Relaxed structures: Fd-3m MgRh2O4(111) on P63/mmc ScAl3C3(0001)

2 cells of MgRh2O4(111) on 6 of ScAl3C3(0001), with [1-10] along [01-10]; the film is strained by −4.0% and −4.0% in the plane and +3.9% along its normal. The learned potential PET-MAD placed the film on the substrate, for up to three pairs of terminations. DFT then relaxed up to 6 Å on each side of the interface, with the rest of the substrate held and the rest of the film rigid, and the same atoms of each slab alone.

The interface (54 Al, 54 C, 20 Mg, 80 O, 40 Rh and 18 Sc atoms), relaxed in r2SCAN+rVV10:
266
Lattice="-5.0137 -2.8947 0 5.0137 -8.684 0 0 0 64" pbc="T T F"
Sc 0.122 -11.506 6.78
Sc -1.55 -8.611 6.78
Sc -3.221 -5.717 6.78
C 3.436 -7.667 7.825
C 1.765 -4.772 7.825
C 0.093 -1.877 7.825
C 1.58 -10.664 8.03
C -0.091 -7.769 8.03
C -1.762 -4.874 8.03
Al 1.574 -6.812 8.429
Al -0.097 -3.917 8.429
Al -1.768 -1.022 8.429
Al 0.094 -9.594 8.675
Al -1.577 -6.699 8.675
Al -3.249 -3.804 8.675
Al 3.334 -7.726 10.543
C 1.672 -6.756 10.543
Al 1.662 -4.832 10.543
C 0 -3.861 10.543
Al -0.009 -1.937 10.543
C -1.671 -0.967 10.543
C -0.008 -9.655 10.638
Al 0.002 -7.719 10.59
C -1.68 -6.76 10.638
Al -1.669 -4.825 10.59
C -3.351 -3.866 10.638
Al -3.341 -1.93 10.59
Al 0 -9.649 12.606
Al -1.671 -6.754 12.606
Al 1.671 -6.754 12.606
Al -3.343 -3.86 12.606
Al 0 -3.86 12.606
Al -1.671 -0.965 12.606
C 0 -7.719 13.315
C 3.342 -7.719 13.315
C -1.671 -4.824 13.315
C 1.671 -4.824 13.315
C -3.343 -1.93 13.315
C 0 -1.93 13.315
Sc 1.671 -8.684 14.771
Sc 0 -5.789 14.771
Sc 3.342 -5.789 14.771
Sc -1.671 -2.895 14.771
Sc 1.671 -2.895 14.771
Sc 0 0 14.771
C 0 -9.649 16.227
C -1.671 -6.754 16.227
C 1.671 -6.754 16.227
C -3.343 -3.86 16.227
C 0 -3.86 16.227
C -1.671 -0.965 16.227
Al 0 -7.719 16.936
Al 3.342 -7.719 16.936
Al -1.671 -4.824 16.936
Al 1.671 -4.824 16.936
Al -3.343 -1.93 16.936
Al 0 -1.93 16.936
Al 0 -9.649 18.944
C 0 -7.719 18.944
C 3.342 -7.719 18.944
Al -1.671 -6.754 18.944
Al 1.671 -6.754 18.944
C -1.671 -4.824 18.944
C 1.671 -4.824 18.944
Al -3.343 -3.86 18.944
Al 0 -3.86 18.944
C -3.343 -1.93 18.944
C 0 -1.93 18.944
Al -1.671 -0.965 18.944
Al 0 -7.719 20.952
Al 3.342 -7.719 20.952
Al -1.671 -4.824 20.952
Al 1.671 -4.824 20.952
Al -3.343 -1.93 20.952
Al 0 -1.93 20.952
C 0 -9.649 21.66
C -1.671 -6.754 21.66
C 1.671 -6.754 21.66
C -3.343 -3.86 21.66
C 0 -3.86 21.66
C -1.671 -0.965 21.66
Sc 1.671 -8.684 23.116
Sc 0 -5.789 23.116
Sc 3.342 -5.789 23.116
Sc -1.671 -2.895 23.116
Sc 1.671 -2.895 23.116
Sc 0 0 23.116
C 0 -7.719 24.572
C 3.342 -7.719 24.572
C -1.671 -4.824 24.572
C 1.671 -4.824 24.572
C -3.343 -1.93 24.572
C 0 -1.93 24.572
Al 0 -9.649 25.281
Al -1.671 -6.754 25.281
Al 1.671 -6.754 25.281
Al -3.343 -3.86 25.281
Al 0 -3.86 25.281
Al -1.671 -0.965 25.281
Al -0.009 -7.716 27.213
Al 3.315 -7.732 27.178
C -0.031 -9.658 27.279
C 3.31 -9.661 27.259
C 1.666 -6.769 27.296
C -1.634 -6.729 27.311
C -3.33 -3.875 27.302
C 0.054 -3.845 27.328
Al -3.379 -1.963 27.259
Al 0.004 -1.933 27.346
Al -1.616 -4.797 27.443
Al 1.727 -4.815 27.5
Al -1.734 -1.01 29.201
Al -0.116 -9.665 29.254
Al 1.6 -6.757 29.302
Al -3.328 -3.96 29.336
Al -1.603 -6.673 29.397
Al 0.15 -3.875 29.43
C 1.8 -4.889 29.864
C -0.114 -1.877 29.921
C 1.584 -10.658 29.985
C 3.304 -7.81 30.041
C -1.584 -4.732 29.959
C 0.023 -7.791 30.091
Rh -0.036 -0.061 31.068
Sc 1.63 -8.764 31.193
Sc -1.664 -2.976 31.447
Sc 3.209 -5.656 31.528
Mg -0.116 -5.719 31.914
O -1.016 -7.21 32.944
O 1.642 -5.74 32.928
O -3.319 -2.832 32.905
O -1.027 -1.399 32.868
O -0.938 -9.939 32.977
O -0.92 -4.215 32.955
O 1.573 -2.804 33.05
O 1.557 -8.568 33.157
Mg 4.941 -8.62 33.767
Rh -2.574 -4.285 34.118
Rh 2.372 -4.236 34.135
Rh -0.088 -2.811 34.107
Rh 2.411 -10.06 34.176
Rh -0.127 -8.533 34.209
Rh 2.396 -7.105 34.205
O -1.765 -2.805 35.336
O 0.744 -1.337 35.331
O 0.754 -9.982 35.414
O 3.188 -8.598 35.415
O -1.923 -5.711 35.431
O 3.227 -5.675 35.362
O 0.769 -4.096 35.425
O 0.804 -7.218 35.463
Mg -0.128 -5.653 36.161
Mg 4.915 -8.591 36.344
Rh 1.547 -2.764 36.744
Rh 1.562 -8.57 36.768
Mg 3.219 -5.657 37.326
Mg -1.783 -2.782 37.313
O 2.334 -9.899 38.096
O -0.001 -8.555 38.1
O 2.329 -7.216 38.098
O -2.685 -4.322 38.098
O 2.334 -4.11 38.096
O -0.002 -2.766 38.1
O 4.897 -8.556 38.177
O -0.117 -5.662 38.177
Rh 0.718 -10.005 39.326
Rh 3.225 -8.558 39.328
Rh 0.718 -7.108 39.328
Rh -1.789 -5.663 39.328
Rh 0.718 -4.216 39.326
Rh 0.718 -1.319 39.328
O 1.551 -8.558 40.477
O 1.551 -2.768 40.477
O 4.118 -7.215 40.559
O -0.894 -7.002 40.561
O 1.435 -5.663 40.559
O -0.896 -4.321 40.559
O -3.579 -2.768 40.559
O -0.894 -1.213 40.561
Mg 3.227 -5.662 41.302
Mg -1.787 -2.768 41.302
Rh 4.896 -8.556 41.886
Rh -0.118 -5.661 41.886
Mg 1.552 -8.559 42.467
Mg 1.552 -2.769 42.467
O 0.658 -10.111 43.214
O 3.341 -8.555 43.216
O 0.663 -7.005 43.212
O -1.673 -5.66 43.216
O 0.658 -4.322 43.214
O 0.663 -1.216 43.212
O 3.226 -5.661 43.293
O -1.788 -2.767 43.293
Rh -0.953 -7.11 44.442
Rh 4.061 -7.108 44.444
Rh 1.554 -5.663 44.444
Rh -0.953 -4.214 44.444
Rh -3.46 -2.769 44.444
Rh -0.953 -1.321 44.442
O 4.893 -8.558 45.593
O -0.12 -5.663 45.593
O 2.447 -10.11 45.675
O -0.236 -8.557 45.675
O 2.448 -7.002 45.677
O 2.447 -4.321 45.675
O -2.566 -4.107 45.677
O -0.236 -2.768 45.675
Mg 1.555 -8.557 46.419
Mg 1.555 -2.768 46.419
Rh 3.225 -5.661 47.002
Rh -1.789 -2.767 47.002
Mg 4.894 -8.559 47.583
Mg -0.12 -5.664 47.583
O -1.014 -7.216 48.33
O 4.005 -7.005 48.329
O 1.67 -5.66 48.332
O -1.008 -4.11 48.329
O -3.344 -2.766 48.332
O -1.014 -1.427 48.33
O 1.555 -8.556 48.409
O 1.554 -2.767 48.409
Rh 2.389 -10.003 49.561
Rh -0.117 -8.558 49.561
Rh 2.389 -7.111 49.558
Rh -2.624 -4.216 49.558
Rh 2.389 -4.214 49.561
Rh -0.117 -2.769 49.561
O 3.222 -5.663 50.709
O -1.792 -2.768 50.709
O 0.777 -9.896 50.794
O 3.106 -8.557 50.791
O 0.776 -7.215 50.792
O -1.907 -5.663 50.791
O 0.777 -4.107 50.794
O 0.775 -1.426 50.792
Mg 4.898 -8.557 51.535
Mg -0.116 -5.662 51.535
Rh 1.558 -8.556 52.125
Rh 1.556 -2.766 52.123
Mg 3.234 -5.669 52.697
Mg -1.787 -2.766 52.697
O 0.009 -8.583 53.446
O 2.36 -7.23 53.444
O -2.713 -4.298 53.441
O 2.342 -4.124 53.408
O 0.002 -2.729 53.444
O 2.331 -9.891 53.469
O 4.897 -8.55 53.502
O -0.121 -5.654 53.484
Rh 0.72 -9.996 54.692
Rh 3.225 -8.549 54.693
Rh 0.717 -7.098 54.688
Rh -1.793 -5.672 54.682
Rh 0.733 -4.215 54.682
Rh 0.723 -1.321 54.696
O 1.558 -8.556 55.777
O -0.893 -7.012 55.788
O 1.431 -5.662 55.803
O -0.898 -4.308 55.771
O 1.55 -2.758 55.786
O 4.133 -7.226 55.936
O -0.882 -1.187 55.948
O -3.607 -2.757 55.95
Mg 3.196 -5.613 56.315
Mg -1.764 -2.806 56.348
Rh 4.89 -8.543 57.272

The strained slab of Fd-3m MgRh2O4(111) alone (20 Mg, 80 O and 40 Rh atoms), relaxed in r2SCAN+rVV10:
140
Lattice="-5.0137 -2.8947 0 5.0137 -8.684 0 0 0 40.32" pbc="T T F"
Rh -1.774 -2.828 7.294
Mg 4.88 -8.57 8.221
Mg -0.104 -5.727 8.28
O -1.031 -4.121 8.649
O -3.326 -2.809 8.663
O -1.021 -1.479 8.66
O 1.555 -8.6 8.812
O -1.006 -7.231 8.845
O 1.649 -5.697 8.846
O 1.554 -2.807 8.809
O 4.021 -7.081 8.866
Rh 2.388 -10.041 9.899
Rh -0.115 -8.592 9.902
Rh 2.384 -7.149 9.902
Rh -2.626 -4.259 9.902
Rh 2.39 -4.256 9.9
Rh -0.113 -2.808 9.902
O 3.225 -5.703 11.108
O -1.788 -2.809 11.087
O 0.785 -1.476 11.141
O 0.804 -9.95 11.157
O 3.103 -8.624 11.156
O 0.777 -7.253 11.179
O -1.913 -5.676 11.155
O 0.759 -4.132 11.156
Mg 4.898 -8.598 11.912
Mg -0.118 -5.7 11.914
Rh 1.558 -8.6 12.486
Rh 1.556 -2.808 12.486
Mg 3.229 -5.705 13.059
Mg -1.785 -2.81 13.053
O 2.34 -9.94 13.813
O 0.004 -8.595 13.817
O 2.335 -7.256 13.815
O -2.679 -4.362 13.815
O 2.34 -4.15 13.813
O 0.004 -2.806 13.817
O 4.903 -8.596 13.894
O -0.111 -5.702 13.894
Rh 0.724 -10.045 15.043
Rh 3.231 -8.598 15.046
Rh 0.724 -7.148 15.046
Rh -1.783 -5.704 15.046
Rh 0.724 -4.256 15.043
Rh 0.724 -1.359 15.046
O 1.556 -8.598 16.194
O 1.556 -2.808 16.194
O 4.124 -7.255 16.277
O -0.889 -7.042 16.278
O 1.441 -5.703 16.276
O -0.89 -4.361 16.277
O -3.573 -2.808 16.276
O -0.889 -1.253 16.278
Mg 3.232 -5.702 17.02
Mg -1.782 -2.808 17.02
Rh 4.902 -8.596 17.604
Rh -0.112 -5.702 17.604
Mg 1.557 -8.599 18.184
Mg 1.557 -2.81 18.184
O 0.664 -10.151 18.932
O 3.347 -8.595 18.934
O 0.669 -7.045 18.93
O -1.667 -5.7 18.934
O 0.663 -4.362 18.932
O 0.669 -1.256 18.93
O 3.231 -5.702 19.011
O -1.782 -2.807 19.011
Rh -0.948 -7.151 20.159
Rh 4.066 -7.148 20.162
Rh 1.56 -5.704 20.162
Rh -0.948 -4.254 20.162
Rh -3.454 -2.809 20.162
Rh -0.948 -1.361 20.159
O 4.899 -8.598 21.311
O -0.115 -5.703 21.311
O 2.452 -10.15 21.393
O -0.23 -8.597 21.392
O 2.454 -7.042 21.395
O 2.452 -4.361 21.393
O -2.56 -4.147 21.395
O -0.23 -2.808 21.392
Mg 1.561 -8.597 22.136
Mg 1.561 -2.808 22.136
Rh 3.23 -5.702 22.72
Rh -1.783 -2.807 22.72
Mg 4.9 -8.599 23.301
Mg -0.114 -5.704 23.301
O -1.008 -7.256 24.048
O 4.011 -7.045 24.046
O 1.675 -5.7 24.05
O -1.002 -4.15 24.046
O -3.338 -2.806 24.05
O -1.008 -1.467 24.048
O 1.56 -8.596 24.127
O 1.56 -2.807 24.127
Rh 2.395 -10.043 25.278
Rh -0.112 -8.598 25.278
Rh 2.395 -7.151 25.276
Rh -2.619 -4.256 25.276
Rh 2.395 -4.254 25.278
Rh -0.112 -2.809 25.278
O 3.228 -5.703 26.427
O -1.786 -2.808 26.427
O 0.783 -9.937 26.511
O 3.112 -8.597 26.509
O 0.781 -7.255 26.509
O -1.902 -5.703 26.509
O 0.783 -4.147 26.511
O 0.781 -1.466 26.509
Mg 4.904 -8.597 27.252
Mg -0.11 -5.702 27.252
Rh 1.563 -8.596 27.842
Rh 1.561 -2.806 27.84
Mg 3.24 -5.709 28.414
Mg -1.781 -2.806 28.415
O 2.348 -4.164 29.126
O 2.337 -9.931 29.187
O 0.015 -8.623 29.164
O 4.903 -8.59 29.219
O 2.365 -7.27 29.162
O -0.115 -5.694 29.202
O -2.707 -4.338 29.159
O 0.008 -2.77 29.161
Rh 0.725 -10.036 30.409
Rh 3.231 -8.589 30.41
Rh 0.723 -7.138 30.405
Rh -1.788 -5.712 30.4
Rh 0.738 -4.255 30.4
Rh 0.728 -1.361 30.413
O 1.564 -8.596 31.495
O -0.887 -7.052 31.506
O 1.437 -5.702 31.521
O -0.892 -4.348 31.489
O 1.556 -2.798 31.503
O 4.138 -7.266 31.654
O -3.602 -2.797 31.668
O -0.876 -1.227 31.666
Mg 3.201 -5.653 32.032
Mg -1.759 -2.846 32.066
Rh 4.896 -8.583 32.99
